Relaxed structures from a DFT study of NH2 adsorbed on bare β-Mo2N(001)

They can include metastable forms and reference structures, such as a clean host or a free molecule. Learned potentials proposed many of the starting structures, and made any amorphous part.

A slab (H2Mo64N33), relaxed in r2SCAN+rVV10 with the first 48 atoms held:
99
Lattice="12.0144 0 0 0 12.0144 0 0 0 23" pbc="T T F"
Mo 3.004 0 5
Mo 9.011 0 5
Mo 0 3.004 5
Mo 6.007 3.004 5
Mo 3.004 6.007 5
Mo 9.011 6.007 5
Mo 0 9.011 5
Mo 6.007 9.011 5
N 4.505 1.502 5.111
N 10.513 1.502 5.111
N 1.502 4.505 5.111
N 7.509 4.505 5.111
N 4.505 7.509 5.111
N 10.513 7.509 5.111
N 1.502 10.513 5.111
N 7.509 10.513 5.111
Mo 0 0 5.221
Mo 6.007 0 5.221
Mo 3.004 3.004 5.221
Mo 9.011 3.004 5.221
Mo 0 6.007 5.221
Mo 6.007 6.007 5.221
Mo 3.004 9.011 5.221
Mo 9.011 9.011 5.221
Mo 1.502 1.502 6.975
Mo 7.509 1.502 6.975
Mo 4.505 4.505 6.975
Mo 10.513 4.505 6.975
Mo 1.502 7.509 6.975
Mo 7.509 7.509 6.975
Mo 4.505 10.513 6.975
Mo 10.513 10.513 6.975
N 3.004 0 7.085
N 9.011 0 7.085
N 0 3.004 7.085
N 6.007 3.004 7.085
N 3.004 6.007 7.085
N 9.011 6.007 7.085
N 0 9.011 7.085
N 6.007 9.011 7.085
Mo 4.505 1.502 7.196
Mo 10.513 1.502 7.196
Mo 1.502 4.505 7.196
Mo 7.509 4.505 7.196
Mo 4.505 7.509 7.196
Mo 10.513 7.509 7.196
Mo 1.502 10.513 7.196
Mo 7.509 10.513 7.196
N 1.505 1.505 9.079
N 7.516 1.503 9.079
Mo 9.015 3.009 9.089
N 4.509 4.511 9.072
N 10.507 4.514 9.061
N 1.493 7.503 9.087
N 7.507 7.515 9.081
N 4.509 10.519 9.09
N 10.518 10.509 9.075
Mo 6.042 0.011 9.216
Mo 3.002 3.003 9.184
Mo 6.019 6.008 9.194
Mo 12.002 6 9.194
Mo 3.003 9.008 9.183
Mo 9.014 9.007 9.179
Mo 0.016 11.996 9.184
Mo 3.003 0.002 9.305
Mo 9.002 0.003 9.306
Mo 6.006 3.019 9.299
Mo 12.007 2.999 9.296
Mo 3.011 6.017 9.302
Mo 9.035 6.036 9.297
Mo 6.006 9.018 9.315
Mo 12.011 9.007 9.312
Mo 4.469 1.494 10.955
Mo 10.544 1.498 10.953
Mo 7.458 4.378 11.025
Mo 1.504 4.499 10.966
Mo 4.504 7.508 10.978
Mo 10.504 7.512 10.977
Mo 1.51 10.51 10.972
Mo 7.511 10.514 10.986
Mo 1.467 1.515 11.066
Mo 7.387 1.548 11.129
Mo 4.471 4.545 11.056
Mo 10.576 4.56 11.055
Mo 1.521 7.518 11.074
Mo 7.5 7.485 11.069
Mo 4.49 10.514 11.077
Mo 10.492 10.539 11.063
N 9.11 2.978 11.163
N 3 3.001 11.366
N 0.033 6.038 11.386
N 5.996 6.008 11.372
N 3.009 9.015 11.377
N 9.008 9.005 11.359
N 0.017 11.988 11.373
N 5.978 11.986 11.399
N 7.097 3.016 12.739
H 6.237 3.071 13.273
H 7.875 3.024 13.394

A slab (H2Mo64N33), relaxed in r2SCAN+rVV10 with the first 48 atoms held:
99
Lattice="12.0144 0 0 0 12.0144 0 0 0 23" pbc="T T F"
Mo 3.004 0 5
Mo 9.011 0 5
Mo 0 3.004 5
Mo 6.007 3.004 5
Mo 3.004 6.007 5
Mo 9.011 6.007 5
Mo 0 9.011 5
Mo 6.007 9.011 5
N 4.505 1.502 5.111
N 10.513 1.502 5.111
N 1.502 4.505 5.111
N 7.509 4.505 5.111
N 4.505 7.509 5.111
N 10.513 7.509 5.111
N 1.502 10.513 5.111
N 7.509 10.513 5.111
Mo 0 0 5.221
Mo 6.007 0 5.221
Mo 3.004 3.004 5.221
Mo 9.011 3.004 5.221
Mo 0 6.007 5.221
Mo 6.007 6.007 5.221
Mo 3.004 9.011 5.221
Mo 9.011 9.011 5.221
Mo 1.502 1.502 6.975
Mo 7.509 1.502 6.975
Mo 4.505 4.505 6.975
Mo 10.513 4.505 6.975
Mo 1.502 7.509 6.975
Mo 7.509 7.509 6.975
Mo 4.505 10.513 6.975
Mo 10.513 10.513 6.975
N 3.004 0 7.085
N 9.011 0 7.085
N 0 3.004 7.085
N 6.007 3.004 7.085
N 3.004 6.007 7.085
N 9.011 6.007 7.085
N 0 9.011 7.085
N 6.007 9.011 7.085
Mo 4.505 1.502 7.196
Mo 10.513 1.502 7.196
Mo 1.502 4.505 7.196
Mo 7.509 4.505 7.196
Mo 4.505 7.509 7.196
Mo 10.513 7.509 7.196
Mo 1.502 10.513 7.196
Mo 7.509 10.513 7.196
N 1.507 1.511 9.087
N 7.506 1.499 9.079
N 4.497 4.512 9.061
N 10.517 4.501 9.075
Mo 6.002 6.005 9.091
N 1.496 7.511 9.081
N 7.508 7.502 9.079
N 4.5 10.509 9.072
N 10.507 10.509 9.09
Mo 0.003 0.001 9.183
Mo 6.008 0.002 9.183
Mo 3.011 3.015 9.193
Mo 9.029 2.988 9.183
Mo 0.004 6.004 9.179
Mo 3.003 8.998 9.194
Mo 9 8.976 9.216
Mo 9.009 0.001 9.305
Mo 0.004 3.007 9.312
Mo 6.012 3.011 9.296
Mo 2.975 5.983 9.297
Mo 9.008 6.016 9.306
Mo 5.992 9.012 9.299
Mo 12.007 9.011 9.315
Mo 2.994 12.007 9.302
Mo 4.511 1.5 10.965
Mo 10.515 1.494 10.972
Mo 1.499 4.514 10.977
Mo 7.513 4.474 10.953
Mo 10.511 7.507 10.986
Mo 4.632 7.559 11.025
Mo 1.503 10.514 10.978
Mo 7.517 10.55 10.954
Mo 1.494 1.482 11.074
Mo 7.496 1.536 11.066
Mo 4.451 4.443 11.055
Mo 10.487 4.526 11.064
Mo 1.526 7.518 11.069
Mo 7.462 7.629 11.129
Mo 4.465 10.548 11.056
Mo 10.512 10.528 11.076
N 6.033 5.907 11.166
N 6.009 0.003 11.366
N 2.973 2.971 11.386
N 9.038 2.987 11.373
N 0.006 6.011 11.359
N 3.002 9.023 11.372
N 9.039 9.04 11.399
N 12.011 12.009 11.377
N 5.994 7.924 12.74
H 5.942 8.788 13.267
H 5.986 7.153 13.402

A slab (H2Mo64N33), relaxed in rev-vdW-DF2 with the first 48 atoms held:
99
Lattice="12.0456 0 0 0 12.0456 0 0 0 23.0598" pbc="T T F"
Mo 3.012 0 5.013
Mo 9.034 0 5.013
Mo 0 3.012 5.013
Mo 6.023 3.012 5.013
Mo 3.012 6.023 5.013
Mo 9.034 6.023 5.013
Mo 0 9.034 5.013
Mo 6.023 9.034 5.013
N 4.517 1.506 5.124
N 10.54 1.506 5.124
N 1.506 4.517 5.124
N 7.529 4.517 5.124
N 4.517 7.529 5.124
N 10.54 7.529 5.124
N 1.506 10.54 5.124
N 7.529 10.54 5.124
Mo 0 0 5.235
Mo 6.023 0 5.235
Mo 3.012 3.012 5.235
Mo 9.034 3.012 5.235
Mo 0 6.023 5.235
Mo 6.023 6.023 5.235
Mo 3.012 9.034 5.235
Mo 9.034 9.034 5.235
Mo 1.506 1.506 6.993
Mo 7.529 1.506 6.993
Mo 4.517 4.517 6.993
Mo 10.54 4.517 6.993
Mo 1.506 7.529 6.993
Mo 7.529 7.529 6.993
Mo 4.517 10.54 6.993
Mo 10.54 10.54 6.993
N 3.012 0 7.103
N 9.034 0 7.103
N 0 3.012 7.103
N 6.023 3.012 7.103
N 3.012 6.023 7.103
N 9.034 6.023 7.103
N 0 9.034 7.103
N 6.023 9.034 7.103
Mo 4.517 1.506 7.215
Mo 10.54 1.506 7.215
Mo 1.506 4.517 7.215
Mo 7.529 4.517 7.215
Mo 4.517 7.529 7.215
Mo 10.54 7.529 7.215
Mo 1.506 10.54 7.215
Mo 7.529 10.54 7.215
N 1.506 1.51 9.104
N 7.532 1.507 9.1
Mo 9.033 3.013 9.14
N 4.52 4.524 9.098
N 10.535 4.527 9.089
N 1.501 7.527 9.111
N 7.526 7.533 9.106
N 4.521 10.547 9.114
N 10.543 10.536 9.101
Mo 6.055 0.011 9.235
Mo 3.009 3.012 9.205
Mo 6.035 6.023 9.217
Mo 12.04 6.019 9.214
Mo 3.013 9.034 9.205
Mo 9.036 9.031 9.203
Mo 0.013 12.03 9.206
Mo 3.012 0.005 9.325
Mo 9.027 0.004 9.326
Mo 6.018 3.025 9.318
Mo 12.038 3.008 9.319
Mo 3.014 6.03 9.322
Mo 9.058 6.051 9.315
Mo 6.024 9.043 9.334
Mo 12.043 9.032 9.33
Mo 4.483 1.495 10.996
Mo 10.572 1.496 10.997
Mo 1.504 4.512 11.005
Mo 4.515 7.528 11.017
Mo 10.532 7.529 11.014
Mo 1.514 10.536 11.012
Mo 7.528 10.544 11.026
Mo 1.481 1.514 11.099
Mo 7.475 4.4 11.067
Mo 4.481 4.552 11.089
Mo 10.589 4.563 11.089
Mo 1.517 7.533 11.106
Mo 7.52 7.512 11.102
Mo 4.503 10.541 11.107
Mo 10.525 10.562 11.097
Mo 7.426 1.573 11.161
N 9.137 2.987 11.224
N 3.006 3.01 11.384
N 0.024 6.047 11.404
N 6.012 6.026 11.391
N 3.014 9.036 11.392
N 9.033 9.031 11.379
N 0.019 12.021 11.391
N 6.003 12.027 11.408
N 7.099 3.032 12.774
H 6.219 3.076 13.293
H 7.869 3.049 13.451

A slab (H2Mo64N33), relaxed in vdW-DF2 with the first 48 atoms held:
99
Lattice="12.3616 0 0 0 12.3616 0 0 0 23.6647" pbc="T T F"
Mo 3.091 0 5.145
Mo 9.271 0 5.145
Mo 0 3.091 5.145
Mo 6.181 3.091 5.145
Mo 3.091 6.181 5.145
Mo 9.271 6.181 5.145
Mo 0 9.271 5.145
Mo 6.181 9.271 5.145
N 4.635 1.545 5.259
N 10.817 1.545 5.259
N 1.545 4.635 5.259
N 7.726 4.635 5.259
N 4.635 7.726 5.259
N 10.817 7.726 5.259
N 1.545 10.817 5.259
N 7.726 10.817 5.259
Mo 0 0 5.372
Mo 6.181 0 5.372
Mo 3.091 3.091 5.372
Mo 9.271 3.091 5.372
Mo 0 6.181 5.372
Mo 6.181 6.181 5.372
Mo 3.091 9.271 5.372
Mo 9.271 9.271 5.372
Mo 1.545 1.545 7.177
Mo 7.726 1.545 7.177
Mo 4.635 4.635 7.177
Mo 10.817 4.635 7.177
Mo 1.545 7.726 7.177
Mo 7.726 7.726 7.177
Mo 4.635 10.817 7.177
Mo 10.817 10.817 7.177
N 3.091 0 7.29
N 9.271 0 7.29
N 0 3.091 7.29
N 6.181 3.091 7.29
N 3.091 6.181 7.29
N 9.271 6.181 7.29
N 0 9.271 7.29
N 6.181 9.271 7.29
Mo 4.635 1.545 7.404
Mo 10.817 1.545 7.404
Mo 1.545 4.635 7.404
Mo 7.726 4.635 7.404
Mo 4.635 7.726 7.404
Mo 10.817 7.726 7.404
Mo 1.545 10.817 7.404
Mo 7.726 10.817 7.404
Mo 9.279 3.105 9.332
N 10.809 4.644 9.338
N 1.549 1.547 9.357
N 7.738 1.544 9.366
N 4.644 4.642 9.353
N 1.535 7.718 9.368
N 7.725 7.733 9.36
Mo 9.275 9.27 9.447
N 4.642 10.821 9.372
N 10.822 10.814 9.354
Mo 6.217 0.006 9.494
Mo 3.089 3.092 9.451
Mo 6.193 6.184 9.472
Mo 12.351 6.172 9.471
Mo 3.091 9.265 9.45
Mo 0.016 12.339 9.46
Mo 3.088 0 9.612
Mo 0.001 3.092 9.601
Mo 6.192 3.11 9.606
Mo 3.105 6.197 9.609
Mo 9.305 6.219 9.604
Mo 0 9.272 9.622
Mo 6.177 9.273 9.627
Mo 9.251 12.359 9.622
Mo 4.581 1.542 11.298
Mo 10.846 1.559 11.292
Mo 1.556 4.621 11.311
Mo 4.626 7.729 11.327
Mo 10.796 7.736 11.325
Mo 1.559 10.81 11.321
Mo 7.739 10.808 11.334
Mo 1.497 1.552 11.405
N 9.386 3.065 11.445
Mo 7.686 4.482 11.373
Mo 4.614 4.681 11.397
Mo 10.908 4.722 11.398
Mo 1.556 7.734 11.417
Mo 7.71 7.68 11.41
Mo 4.622 10.827 11.418
Mo 10.805 10.861 11.405
Mo 7.566 1.553 11.479
N 3.087 3.087 11.683
N 0.048 6.226 11.727
N 6.166 6.184 11.705
N 3.096 9.276 11.699
N 9.27 9.265 11.674
N 0.021 12.334 11.706
N 6.137 12.317 11.744
N 7.337 3.055 13.129
H 6.481 3.12 13.675
H 8.12 3.056 13.782

A slab (H2Mo64N33), relaxed in RPBE with the first 48 atoms held:
99
Lattice="12.137 0 0 0 12.137 0 0 0 23.2346" pbc="T T F"
Mo 3.035 0 5.051
Mo 9.103 0 5.051
Mo 0 3.035 5.051
Mo 6.068 3.035 5.051
Mo 3.035 6.068 5.051
Mo 9.103 6.068 5.051
Mo 0 9.103 5.051
Mo 6.068 9.103 5.051
N 4.551 1.517 5.163
N 10.62 1.517 5.163
N 1.517 4.551 5.163
N 7.586 4.551 5.163
N 4.551 7.586 5.163
N 10.62 7.586 5.163
N 1.517 10.62 5.163
N 7.586 10.62 5.163
Mo 0 0 5.274
Mo 6.068 0 5.274
Mo 3.035 3.035 5.274
Mo 9.103 3.035 5.274
Mo 0 6.068 5.274
Mo 6.068 6.068 5.274
Mo 3.035 9.103 5.274
Mo 9.103 9.103 5.274
Mo 1.517 1.517 7.046
Mo 7.586 1.517 7.046
Mo 4.551 4.551 7.046
Mo 10.62 4.551 7.046
Mo 1.517 7.586 7.046
Mo 7.586 7.586 7.046
Mo 4.551 10.62 7.046
Mo 10.62 10.62 7.046
N 3.035 0 7.157
N 9.103 0 7.157
N 0 3.035 7.157
N 6.068 3.035 7.157
N 3.035 6.068 7.157
N 9.103 6.068 7.157
N 0 9.103 7.157
N 6.068 9.103 7.157
Mo 4.551 1.517 7.269
Mo 10.62 1.517 7.269
Mo 1.517 4.551 7.269
Mo 7.586 4.551 7.269
Mo 4.551 7.586 7.269
Mo 10.62 7.586 7.269
Mo 1.517 10.62 7.269
Mo 7.586 10.62 7.269
N 1.519 1.521 9.178
N 7.587 1.517 9.171
Mo 9.101 3.032 9.234
N 4.554 4.558 9.172
N 10.615 4.561 9.161
N 1.512 7.585 9.185
N 7.583 7.59 9.181
N 4.555 10.625 9.187
N 10.623 10.617 9.175
Mo 6.106 0.011 9.323
Mo 3.032 3.034 9.293
Mo 6.083 6.067 9.305
Mo 12.131 6.066 9.297
Mo 3.036 9.103 9.294
Mo 9.106 9.097 9.293
Mo 0.016 12.119 9.292
Mo 3.034 0.003 9.398
Mo 9.094 0.006 9.403
Mo 12.129 3.03 9.391
Mo 6.067 3.053 9.396
Mo 3.039 6.078 9.396
Mo 9.126 6.096 9.39
Mo 6.068 9.111 9.41
Mo 12.133 9.1 9.405
Mo 4.514 1.507 11.075
Mo 10.653 1.508 11.08
Mo 1.518 4.546 11.085
Mo 4.547 7.585 11.101
Mo 10.611 7.587 11.097
Mo 1.524 10.618 11.095
Mo 7.584 10.62 11.109
Mo 1.491 1.527 11.176
Mo 7.48 1.593 11.246
Mo 7.532 4.426 11.162
Mo 4.514 4.593 11.168
Mo 10.673 4.599 11.165
Mo 1.53 7.591 11.185
Mo 7.575 7.575 11.182
Mo 4.535 10.623 11.186
Mo 10.603 10.641 11.176
N 9.22 3.011 11.335
N 3.031 3.034 11.492
N 0.025 6.093 11.507
N 6.056 6.078 11.496
N 3.036 9.107 11.502
N 9.103 9.099 11.492
N 0.018 12.112 11.499
N 6.048 12.117 11.51
N 7.153 3.047 12.896
H 6.274 3.091 13.412
H 7.916 3.06 13.578
